Relaxed crystal structures

Sr4CaO5 (I4/m), relaxed in r2SCAN+rVV10:
{"group": "I4/m", "cell": {"a": 8.016, "c": 5.082}, "sites": [["Sr", "8h", 0.2021, 0.3997, 0], ["Ca", "2a", 0, 0, 0], ["O", "2b", 0, 0, 0.5], ["O", "8h", 0.0952, 0.7102, 0]]}

Sr4CaO5 (R-3m), relaxed in r2SCAN+rVV10:
{"group": "R-3m", "cell": {"a": 3.583, "c": 43.962}, "sites": [["Ca", "3a", 0, 0, 0], ["Sr", "6c", 0, 0, 0.2008], ["Sr", "6c", 0, 0, 0.3977], ["O", "6c", 0, 0, 0.0985], ["O", "6c", 0, 0, 0.303], ["O", "3b", 0, 0, 0.5]]}
